Relaxed crystal structures

Rb4Ho4TcGe (P-1), relaxed in r2SCAN:
{"group": "P-1", "cell": {"a": 4.352, "b": 7.677, "c": 82.885, "alpha": 87.4, "beta": 89.52, "gamma": 90}, "sites": [["Rb", "2i", 0.0073, 0.1676, 0.1681], ["Rb", "2i", 0.3712, 0.7124, 0.0765], ["Rb", "2i", 0.2744, 0.7425, 0.0153], ["Rb", "2i", 0.4676, 0.6823, 0.1379], ["Rb", "2i", 0.1771, 0.7725, 0.9541], ["Rb", "2i", 0.0809, 0.8025, 0.893], ["Rb", "2i", 0.2699, 0.619, 0.3763], ["Rb", "2i", 0.4813, 0.3473, 0.8017], ["Ho", "2i", 0.236, 0.5862, 0.5871], ["Ho", "2i", 0.2395, 0.9724, 0.5655], ["Ho", "2i", 0.2426, 0.6087, 0.5462], ["Ho", "2i", 0.2489, 0.1478, 0.5066], ["Ho", "2i", 0.2529, 0.5284, 0.482], ["Ho", "2i", 0.2553, 0.0644, 0.4669], ["Ho", "2i", 0.2606, 0.6861, 0.4339], ["Ho", "2i", 0.2656, 0.0484, 0.4031], ["Tc", "2i", 0.2479, 0.7452, 0.5131], ["Tc", "2i", 0.2609, 0.2787, 0.4321], ["Ge", "2i", 0.2352, 0.2021, 0.5923], ["Ge", "2i", 0.2435, 0.241, 0.5403]]}

Rb4Ho4TcGe (P21/m), relaxed in r2SCAN:
{"group": "P2_1/m", "cell": {"a": 7.622, "b": 4.385, "c": 117.039, "beta": 88.63}, "sites": [["Ho", "2e", 0.6472, 0.25, 0.0048], ["Tc", "2e", 0.2523, 0.25, 0.0093], ["Ho", "2e", 0.9776, 0.75, 0.0123], ["Ho", "2e", 0.4518, 0.75, 0.0238], ["Ge", "2e", 0.7299, 0.25, 0.0296], ["Ho", "2e", 0.1305, 0.25, 0.0322], ["Ho", "2e", 0.8498, 0.75, 0.0442], ["Ge", "2e", 0.2502, 0.75, 0.0466], ["Ho", "2e", 0.5286, 0.25, 0.0523], ["Ho", "2e", 0.0085, 0.25, 0.064], ["Tc", "2e", 0.7332, 0.75, 0.0668], ["Ho", "2e", 0.3341, 0.75, 0.0714], ["Ho", "2e", 0.6309, 0.25, 0.0807], ["Tc", "2e", 0.2332, 0.25, 0.0853], ["Ho", "2e", 0.9595, 0.75, 0.0891], ["Ho", "2e", 0.4278, 0.75, 0.0996], ["Ge", "2e", 0.7327, 0.25, 0.1046], ["Ho", "2e", 0.1021, 0.25, 0.109], ["Ho", "2e", 0.4708, 0.25, 0.1226], ["Ho", "2e", 0.8129, 0.75, 0.123], ["Tc", "2e", 0.2204, 0.75, 0.1241], ["Ho", "2e", 0.0912, 0.25, 0.1379], ["Ge", "2e", 0.7068, 0.25, 0.1414], ["Ho", "2e", 0.457, 0.75, 0.1448], ["Rb", "2e", 0.8858, 0.75, 0.1635], ["Rb", "2e", 0.3764, 0.25, 0.1791], ["Rb", "2e", 0.8588, 0.75, 0.2049], ["Rb", "2e", 0.3507, 0.25, 0.2259], ["Rb", "2e", 0.8414, 0.75, 0.2481], ["Rb", "2e", 0.3333, 0.25, 0.2698], ["Rb", "2e", 0.8257, 0.75, 0.2918], ["Rb", "2e", 0.3179, 0.25, 0.3138], ["Rb", "2e", 0.81, 0.75, 0.3357], ["Rb", "2e", 0.3021, 0.25, 0.3575], ["Rb", "2e", 0.7943, 0.75, 0.3794], ["Rb", "2e", 0.2862, 0.25, 0.4014], ["Rb", "2e", 0.7781, 0.75, 0.4234], ["Rb", "2e", 0.2701, 0.25, 0.4452], ["Rb", "2e", 0.7621, 0.75, 0.467], ["Rb", "2e", 0.2541, 0.25, 0.489]]}

Ho4TcGe (P21/m), no spin, relaxed in r2SCAN:
{"group": "P2_1/m", "cell": {"a": 7.446, "b": 4.324, "c": 9.082, "beta": 89.11}, "sites": [["Ho", "2e", 0.6485, 0.25, 0.0608], ["Tc", "2e", 0.253, 0.25, 0.1252], ["Ho", "2e", 0.979, 0.75, 0.1653], ["Ho", "2e", 0.4566, 0.75, 0.3098], ["Ge", "2e", 0.7368, 0.25, 0.3826], ["Ho", "2e", 0.1401, 0.25, 0.4247]]}

Rb4Ho4TcGe (P-1), relaxed in r2SCAN:
{"group": "P-1", "cell": {"a": 4.346, "b": 7.725, "c": 57.661, "alpha": 92.68, "beta": 90.9, "gamma": 90}, "sites": [["Rb", "2i", 0.0331, 0.304, 0.153], ["Rb", "2i", 0.1566, 0.3343, 0.2394], ["Rb", "2i", 0.1278, 0.7271, 0.9343], ["Rb", "2i", 0.2139, 0.3693, 0.323], ["Rb", "2i", 0.2906, 0.7576, 0.022], ["Rb", "2i", 0.2972, 0.1451, 0.7092], ["Rb", "2i", 0.3913, 0.1801, 0.802], ["Rb", "2i", 0.4547, 0.7886, 0.1098], ["Ho", "2i", 0.2211, 0.9522, 0.3611], ["Ho", "2i", 0.2303, 0.3139, 0.405], ["Ho", "2i", 0.2402, 0.9333, 0.4526], ["Ho", "2i", 0.2446, 0.4715, 0.4741], ["Ho", "2i", 0.252, 0.8523, 0.5095], ["Ho", "2i", 0.2638, 0.3925, 0.5665], ["Ho", "2i", 0.2695, 0.0292, 0.5938], ["Ho", "2i", 0.276, 0.4115, 0.6253], ["Tc", "2i", 0.2298, 0.7203, 0.4025], ["Tc", "2i", 0.2539, 0.2544, 0.5188], ["Ge", "2i", 0.262, 0.7581, 0.5578], ["Ge", "2i", 0.2774, 0.7977, 0.6318]]}
